Relaxed structures from a DFT study of Mg on Si's site at the Lomer edge dislocation in Si (Fd-3m)

They can include metastable forms and reference structures, such as a clean host or a free molecule. Learned potentials proposed many of the starting structures, and made any amorphous part.

The defect in the dipole's cell (MgSi559, charge -2), relaxed in r2SCAN:
560
Lattice="19.118 -19.3038 -1.9265 19.1181 19.3038 1.9234 0 0 15.3992" pbc="T T T"
Si 19.205 -17.247 -0.001
Si 21.219 -15.866 -0.001
Si 17.408 -15.823 0.009
Si 15.893 -11.683 -0.001
Si 19.633 -11.736 -0.001
Si 23.472 -11.732 -0.002
Si 12.126 -11.56 -0.001
Si 25.447 -10.366 -0.002
Si 10.194 -10.296 -0.001
Si 14.049 -10.296 -0.001
Si 17.782 -10.321 -0.001
Si 21.554 -10.342 -0.002
Si 8.273 -6.475 0
Si 12.114 -6.474 -0.001
Si 15.824 -6.311 -0.001
Si 19.529 -6.194 -0.001
Si 23.404 -6.158 -0.002
Si 27.362 -6.046 0.026
Si 31.262 -6.047 0.028
Si 10.193 -5.241 0
Si 6.491 -5.025 0
Si 13.896 -5.025 -0.001
Si 17.574 -4.816 -0.002
Si 21.391 -4.805 -0.004
Si 25.294 -4.732 -0.013
Si 33.33 -4.733 -0.013
Si 29.313 -4.641 0.034
Si 9.003 -1.246 0
Si 11.384 -1.246 0
Si 5.417 -0.764 0.001
Si 14.97 -0.763 -0.001
Si 1.552 -0.705 0.001
Si 18.836 -0.705 0
Si 22.704 -0.66 -0.002
Si 35.921 -0.66 -0.004
Si 26.571 -0.51 -0.005
Si 32.054 -0.51 -0.005
Si 18.848 -18.593 1.922
Si 17.591 -14.474 1.931
Si 21.398 -14.495 1.924
Si 19.539 -13.099 1.927
Si 23.396 -13.135 1.923
Si 15.824 -12.996 1.924
Si 10.194 -9.015 1.924
Si 14.049 -9.011 1.924
Si 17.782 -8.985 1.924
Si 21.555 -8.95 1.923
Si 25.442 -8.949 1.937
Si 29.312 -8.921 1.924
Si 8.262 -7.75 1.925
Si 12.125 -7.749 1.924
Si 15.892 -7.624 1.924
Si 19.625 -7.563 1.924
Si 23.471 -7.566 1.921
Si 27.352 -7.498 1.925
Si 10.193 -3.994 1.924
Si 6.583 -3.723 1.925
Si 13.804 -3.723 1.924
Si 17.386 -3.459 1.923
Si 21.213 -3.433 1.921
Si 25.161 -3.34 1.915
Si 33.464 -3.34 1.915
Si 29.312 -3.157 1.911
Si 8.505 -2.479 1.924
Si 11.882 -2.48 1.925
Si 4.988 -2.099 1.925
Si 15.399 -2.098 1.923
Si 19.194 -2.052 1.923
Si 23.053 -2.017 1.92
Si 35.571 -2.017 1.918
Si 27.052 -1.892 1.898
Si 31.572 -1.892 1.898
Si 7.941 1.897 1.925
Si 12.445 1.897 1.925
Si 3.943 2.024 1.926
Si 16.444 2.024 1.925
Si 20.301 2.057 1.924
Si 24.072 2.122 1.939
Si 34.553 2.123 1.938
Si 27.627 2.469 1.911
Si 30.998 2.468 1.912
Si 10.193 3.114 1.925
Si 6.047 3.345 1.925
Si 14.34 3.345 1.925
Si 18.286 3.438 1.925
Si 22.099 3.479 1.934
Si 25.702 3.714 1.923
Si 32.923 3.715 1.922
Si 29.313 3.987 1.922
Si 8.259 7.489 1.925
Si 12.128 7.488 1.925
Si 16.034 7.571 1.925
Si 19.874 7.568 1.925
Si 23.612 7.62 1.923
Si 27.38 7.743 1.923
Si 10.194 8.935 1.923
Si 14.058 8.937 1.924
Si 17.951 8.961 1.924
Si 21.724 8.983 1.923
Si 25.457 9.007 1.924
Si 23.681 12.992 1.924
Si 16.102 13.145 1.924
Si 19.976 13.109 1.925
Si 18.114 14.499 1.922
Si 21.93 14.487 1.923
Si 19.198 -17.251 3.847
Si 21.213 -15.869 3.846
Si 17.391 -15.84 3.848
Si 15.892 -11.683 3.849
Si 19.636 -11.731 3.849
Si 12.126 -11.559 3.849
Si 10.194 -10.294 3.85
Si 14.049 -10.295 3.849
Si 17.781 -10.321 3.849
Si 21.555 -10.34 3.848
Si 8.273 -6.474 3.85
Si 12.114 -6.474 3.849
Si 15.826 -6.31 3.849
Si 19.531 -6.194 3.848
Si 23.4 -6.163 3.847
Si 27.354 -6.032 3.842
Si 31.27 -6.033 3.842
Si 10.193 -5.24 3.849
Si 6.49 -5.025 3.85
Si 13.897 -5.025 3.849
Si 17.578 -4.816 3.848
Si 21.395 -4.805 3.847
Si 25.29 -4.734 3.843
Si 33.334 -4.735 3.843
Si 9.002 -1.246 3.849
Si 11.384 -1.246 3.85
Si 5.411 -0.766 3.85
Si 14.975 -0.765 3.849
Si 1.54 -0.708 3.85
Si 18.847 -0.708 3.848
Si 22.722 -0.667 3.847
Si 35.903 -0.667 3.845
Si 26.663 -0.553 3.835
Si 31.962 -0.553 3.834
Si 7.546 0.545 3.849
Si 12.84 0.545 3.849
Si 3.604 0.669 3.85
Si 16.782 0.669 3.848
Si 20.658 0.711 3.847
Si 24.528 0.769 3.847
Si 34.098 0.77 3.845
Si 28.12 1.239 3.842
Si 30.505 1.239 3.843
Si 10.194 4.575 3.85
Si 6.172 4.743 3.85
Si 18.108 4.809 3.85
Si 25.61 5.018 3.846
Si 33.014 5.018 3.846
Si 29.313 5.233 3.847
Si 8.232 6.04 3.849
Si 12.155 6.039 3.849
Si 16.109 6.168 3.85
Si 23.682 6.307 3.848
Si 27.392 6.469 3.849
Si 31.232 6.469 3.848
Si 21.724 10.319 3.849
Si 25.457 10.292 3.848
Si 17.952 10.352 3.849
Si 16.035 11.736 3.848
Si 19.88 11.74 3.849
Si 23.614 11.679 3.848
Si 22.119 15.844 3.848
Si 18.293 15.871 3.847
Si 20.311 17.252 3.847
Si 23.466 -11.74 3.854
Si 25.44 -10.378 3.855
Si 29.312 -4.551 3.853
Si 14.215 4.742 3.85
Si 21.916 4.828 3.856
Si 19.968 6.204 3.853
Si 14.064 10.354 3.863
Si 12.153 11.804 3.852
Si 18.848 -18.592 5.774
Si 17.59 -14.475 5.765
Si 21.392 -14.502 5.772
Si 19.537 -13.1 5.769
Si 23.388 -13.146 5.772
Si 15.823 -12.997 5.773
Si 10.194 -9.014 5.775
Si 14.05 -9.011 5.774
Si 17.783 -8.984 5.774
Si 21.555 -8.951 5.774
Si 25.451 -8.933 5.773
Si 29.312 -8.92 5.773
Si 8.262 -7.749 5.775
Si 12.125 -7.749 5.774
Si 15.893 -7.624 5.774
Si 19.627 -7.562 5.773
Si 23.471 -7.564 5.773
Si 27.374 -7.473 5.773
Si 10.193 -3.994 5.774
Si 6.582 -3.723 5.774
Si 13.805 -3.723 5.774
Si 17.389 -3.459 5.773
Si 21.217 -3.435 5.773
Si 25.166 -3.341 5.773
Si 33.458 -3.342 5.773
Si 29.313 -3.115 5.773
Si 8.505 -2.479 5.774
Si 11.882 -2.48 5.774
Si 4.986 -2.099 5.775
Si 15.401 -2.099 5.773
Si 19.198 -2.052 5.773
Si 23.058 -2.018 5.773
Si 35.565 -2.018 5.772
Si 27.06 -1.89 5.773
Si 31.565 -1.89 5.772
Si 7.939 1.895 5.774
Si 12.447 1.895 5.774
Si 3.939 2.022 5.774
Si 16.449 2.022 5.774
Si 20.308 2.053 5.772
Si 24.103 2.097 5.773
Si 34.523 2.098 5.772
Si 27.625 2.469 5.772
Si 31 2.469 5.773
Si 10.193 3.111 5.774
Si 6.044 3.343 5.774
Si 14.342 3.342 5.774
Si 18.292 3.435 5.772
Si 22.116 3.463 5.773
Si 25.704 3.717 5.773
Si 32.921 3.717 5.772
Si 29.313 3.986 5.772
Si 8.258 7.485 5.777
Si 12.129 7.485 5.776
Si 16.04 7.563 5.78
Si 19.871 7.572 5.774
Si 23.614 7.621 5.773
Si 27.381 7.744 5.773
Si 10.194 8.933 5.773
Si 14.065 8.925 5.782
Si 17.951 8.962 5.775
Si 21.725 8.983 5.774
Si 25.457 9.008 5.773
Si 23.68 12.993 5.773
Si 16.106 13.14 5.773
Si 19.974 13.11 5.774
Si 18.11 14.499 5.772
Si 21.927 14.487 5.773
Si 19.204 -17.248 7.699
Si 21.217 -15.869 7.699
Si 17.408 -15.823 7.688
Si 15.893 -11.684 7.699
Si 19.631 -11.737 7.697
Si 23.465 -11.741 7.691
Si 12.126 -11.561 7.699
Si 25.439 -10.379 7.69
Si 10.194 -10.296 7.699
Si 14.049 -10.297 7.698
Si 17.781 -10.322 7.698
Si 21.552 -10.344 7.697
Si 8.273 -6.474 7.7
Si 12.114 -6.474 7.699
Si 15.826 -6.311 7.699
Si 19.531 -6.194 7.698
Si 23.401 -6.163 7.699
Si 27.354 -6.032 7.703
Si 31.27 -6.032 7.704
Si 10.193 -5.24 7.699
Si 6.49 -5.025 7.699
Si 13.897 -5.025 7.699
Si 17.578 -4.816 7.699
Si 21.395 -4.805 7.699
Si 25.291 -4.734 7.702
Si 33.334 -4.735 7.702
Si 29.312 -4.55 7.693
Si 9.002 -1.246 7.699
Si 11.384 -1.246 7.699
Si 5.411 -0.765 7.7
Si 14.975 -0.765 7.698
Si 1.54 -0.708 7.7
Si 18.847 -0.708 7.699
Si 22.721 -0.667 7.7
Si 35.903 -0.666 7.698
Si 26.663 -0.554 7.711
Si 31.962 -0.553 7.71
Si 7.546 0.545 7.699
Si 12.84 0.545 7.699
Si 3.604 0.669 7.7
Si 16.783 0.669 7.699
Si 20.658 0.711 7.699
Si 24.528 0.769 7.7
Si 34.098 0.77 7.698
Si 28.12 1.239 7.702
Si 30.505 1.239 7.702
Si 10.193 4.572 7.699
Si 6.171 4.741 7.699
Si 14.216 4.74 7.699
Si 18.113 4.802 7.698
Si 21.917 4.827 7.691
Si 25.611 5.018 7.699
Si 33.014 5.018 7.699
Si 29.313 5.232 7.697
Si 8.232 6.036 7.699
Si 12.154 6.036 7.699
Si 16.116 6.157 7.699
Si 19.969 6.203 7.695
Si 23.683 6.307 7.698
Si 27.393 6.468 7.697
Si 31.232 6.469 7.696
Si 21.722 10.32 7.698
Si 25.456 10.292 7.698
Si 14.055 10.37 7.699
Si 17.951 10.351 7.7
Si 16.035 11.739 7.7
Si 19.878 11.742 7.699
Si 23.613 11.68 7.698
Si 12.132 11.831 7.699
Si 22.116 15.844 7.699
Si 18.288 15.869 7.699
Si 20.307 17.251 7.698
Si 18.859 -18.592 9.624
Si 17.588 -14.479 9.622
Si 21.398 -14.495 9.623
Si 19.536 -13.102 9.623
Si 23.396 -13.135 9.622
Si 15.824 -12.997 9.624
Si 10.194 -9.016 9.624
Si 14.049 -9.012 9.623
Si 17.782 -8.985 9.623
Si 21.553 -8.952 9.622
Si 25.442 -8.95 9.608
Si 29.312 -8.921 9.621
Si 8.262 -7.751 9.624
Si 12.125 -7.75 9.623
Si 15.892 -7.625 9.623
Si 19.625 -7.563 9.623
Si 23.47 -7.568 9.624
Si 27.352 -7.499 9.62
Si 10.193 -3.994 9.624
Si 6.583 -3.723 9.624
Si 13.804 -3.723 9.624
Si 17.386 -3.459 9.623
Si 21.213 -3.433 9.625
Si 25.161 -3.339 9.63
Si 33.464 -3.34 9.631
Si 29.312 -3.157 9.635
Si 8.505 -2.479 9.624
Si 11.882 -2.48 9.624
Si 4.988 -2.099 9.625
Si 15.399 -2.098 9.623
Si 19.194 -2.052 9.624
Si 23.053 -2.017 9.626
Si 35.571 -2.017 9.625
Si 27.053 -1.892 9.647
Si 31.573 -1.892 9.647
Si 7.941 1.896 9.624
Si 12.446 1.895 9.624
Si 3.943 2.023 9.624
Si 16.445 2.023 9.623
Si 20.302 2.056 9.623
Si 24.073 2.121 9.608
Si 34.553 2.123 9.606
Si 27.627 2.469 9.633
Si 30.998 2.468 9.634
Si 10.193 3.112 9.624
Si 6.046 3.344 9.624
Si 14.34 3.343 9.624
Si 18.288 3.435 9.624
Si 22.099 3.479 9.614
Si 25.702 3.714 9.623
Si 32.923 3.714 9.623
Si 29.313 3.987 9.623
Si 8.258 7.485 9.622
Si 12.129 7.485 9.622
Si 16.04 7.562 9.618
Si 19.875 7.566 9.622
Si 23.613 7.62 9.623
Si 27.38 7.742 9.622
Si 10.194 8.932 9.625
Si 14.066 8.924 9.617
Si 17.953 8.958 9.623
Si 21.725 8.982 9.622
Si 25.457 9.006 9.622
Si 23.68 12.993 9.623
Si 16.106 13.14 9.626
Si 19.974 13.11 9.624
Si 18.11 14.499 9.625
Si 21.927 14.487 9.624
Si 19.206 -17.246 11.548
Si 21.22 -15.865 11.548
Si 17.399 -15.833 11.548
Si 15.894 -11.683 11.549
Si 19.634 -11.735 11.548
Si 23.472 -11.732 11.548
Si 12.127 -11.561 11.549
Si 25.447 -10.366 11.548
Si 10.194 -10.297 11.549
Si 14.049 -10.296 11.548
Si 17.783 -10.321 11.548
Si 21.554 -10.342 11.548
Si 8.273 -6.475 11.549
Si 12.114 -6.475 11.548
Si 15.824 -6.312 11.548
Si 19.529 -6.194 11.547
Si 23.404 -6.159 11.547
Si 27.362 -6.047 11.518
Si 31.262 -6.047 11.518
Si 10.193 -5.241 11.549
Si 6.491 -5.025 11.549
Si 13.896 -5.025 11.548
Si 17.574 -4.816 11.548
Si 21.391 -4.805 11.55
Si 29.312 -4.642 11.512
Si 9.003 -1.246 11.548
Si 11.384 -1.246 11.549
Si 5.417 -0.765 11.549
Si 14.97 -0.764 11.548
Si 1.552 -0.705 11.549
Si 18.836 -0.705 11.547
Si 22.704 -0.661 11.549
Si 35.92 -0.661 11.548
Si 32.055 -0.509 11.549
Si 7.549 0.546 11.549
Si 12.837 0.546 11.549
Si 3.611 0.67 11.549
Si 16.776 0.671 11.548
Si 20.647 0.712 11.548
Si 24.489 0.803 11.522
Si 34.137 0.805 11.52
Si 10.194 4.575 11.549
Si 6.172 4.743 11.548
Si 14.215 4.742 11.549
Si 18.108 4.808 11.548
Si 21.919 4.824 11.547
Si 25.609 5.016 11.549
Si 33.016 5.016 11.548
Si 29.313 5.233 11.548
Si 8.232 6.04 11.549
Si 12.155 6.039 11.549
Si 16.109 6.168 11.549
Si 19.97 6.201 11.548
Si 23.681 6.307 11.548
Si 27.391 6.467 11.547
Si 31.233 6.468 11.547
Si 21.724 10.319 11.547
Si 25.457 10.291 11.547
Si 14.064 10.353 11.535
Si 17.952 10.35 11.548
Si 19.88 11.74 11.548
Si 23.614 11.679 11.547
Si 12.154 11.804 11.546
Si 22.119 15.844 11.549
Si 20.311 17.252 11.549
Si 25.293 -4.732 11.558
Si 33.33 -4.733 11.558
Si 26.571 -0.51 11.551
Si 28.114 1.217 11.551
Si 30.511 1.217 11.552
Si 16.036 11.735 11.55
Si 18.293 15.871 11.55
Si 18.86 -18.591 13.473
Si 17.588 -14.479 13.474
Si 21.398 -14.495 13.473
Si 19.536 -13.102 13.473
Si 23.396 -13.135 13.473
Si 15.825 -12.997 13.473
Si 10.194 -9.015 13.474
Si 14.05 -9.012 13.473
Si 17.784 -8.984 13.473
Si 21.557 -8.95 13.472
Si 25.459 -8.926 13.472
Si 29.312 -8.915 13.472
Si 8.262 -7.75 13.474
Si 12.125 -7.75 13.473
Si 15.893 -7.624 13.473
Si 19.628 -7.561 13.473
Si 23.474 -7.563 13.472
Si 27.377 -7.467 13.472
Si 10.193 -3.995 13.474
Si 6.589 -3.724 13.474
Si 13.798 -3.724 13.473
Si 17.37 -3.46 13.473
Si 21.173 -3.432 13.473
Si 25.091 -3.31 13.472
Si 33.533 -3.312 13.473
Mg 29.315 -2.931 13.473
Si 8.508 -2.479 13.474
Si 11.879 -2.48 13.474
Si 4.998 -2.098 13.475
Si 15.389 -2.098 13.473
Si 19.17 -2.051 13.473
Si 23.005 -2.028 13.473
Si 35.619 -2.028 13.472
Si 26.888 -1.809 13.472
Si 31.739 -1.808 13.472
Si 7.942 1.897 13.474
Si 12.445 1.897 13.474
Si 3.944 2.024 13.474
Si 16.444 2.025 13.473
Si 20.301 2.058 13.473
Si 24.084 2.11 13.473
Si 34.541 2.11 13.472
Si 27.63 2.466 13.472
Si 30.996 2.466 13.473
Si 10.193 3.114 13.474
Si 6.047 3.345 13.474
Si 14.339 3.345 13.474
Si 18.286 3.439 13.474
Si 22.107 3.47 13.473
Si 25.704 3.712 13.473
Si 32.921 3.712 13.472
Si 29.313 3.987 13.472
Si 8.259 7.489 13.474
Si 12.128 7.488 13.473
Si 16.034 7.571 13.474
Si 19.873 7.568 13.473
Si 23.612 7.62 13.473
Si 27.38 7.742 13.473
Si 10.194 8.935 13.475
Si 14.058 8.937 13.474
Si 17.951 8.961 13.474
Si 21.723 8.983 13.473
Si 25.457 9.007 13.473
Si 23.681 12.992 13.472
Si 16.103 13.144 13.474
Si 19.976 13.109 13.472
Si 18.114 14.499 13.475
Si 21.93 14.487 13.473
Si 7.549 0.546 15.399
Si 12.837 0.546 15.399
Si 3.611 0.67 15.4
Si 16.776 0.671 15.399
Si 20.646 0.713 15.398
Si 24.489 0.804 15.424
Si 34.137 0.804 15.423
Si 28.113 1.217 15.392
Si 30.511 1.217 15.393
Si 10.194 4.576 15.399
Si 6.173 4.744 15.399
Si 14.214 4.743 15.399
Si 18.108 4.809 15.399
Si 21.919 4.824 15.399
Si 25.609 5.016 15.396
Si 33.016 5.017 15.396
Si 29.313 5.233 15.397
Si 8.232 6.041 15.399
Si 12.155 6.04 15.399
Si 16.109 6.168 15.399
Si 19.97 6.201 15.399
Si 23.681 6.307 15.397
Si 27.391 6.467 15.398
Si 31.233 6.468 15.397
Si 21.722 10.32 15.398
Si 25.456 10.291 15.398
Si 14.047 10.377 15.399
Si 17.949 10.353 15.399
Si 16.032 11.74 15.399
Si 19.878 11.742 15.398
Si 23.613 11.679 15.398
Si 12.129 11.837 15.399
Si 22.135 15.843 15.398
Si 18.333 15.872 15.398
Si 20.335 17.253 15.398
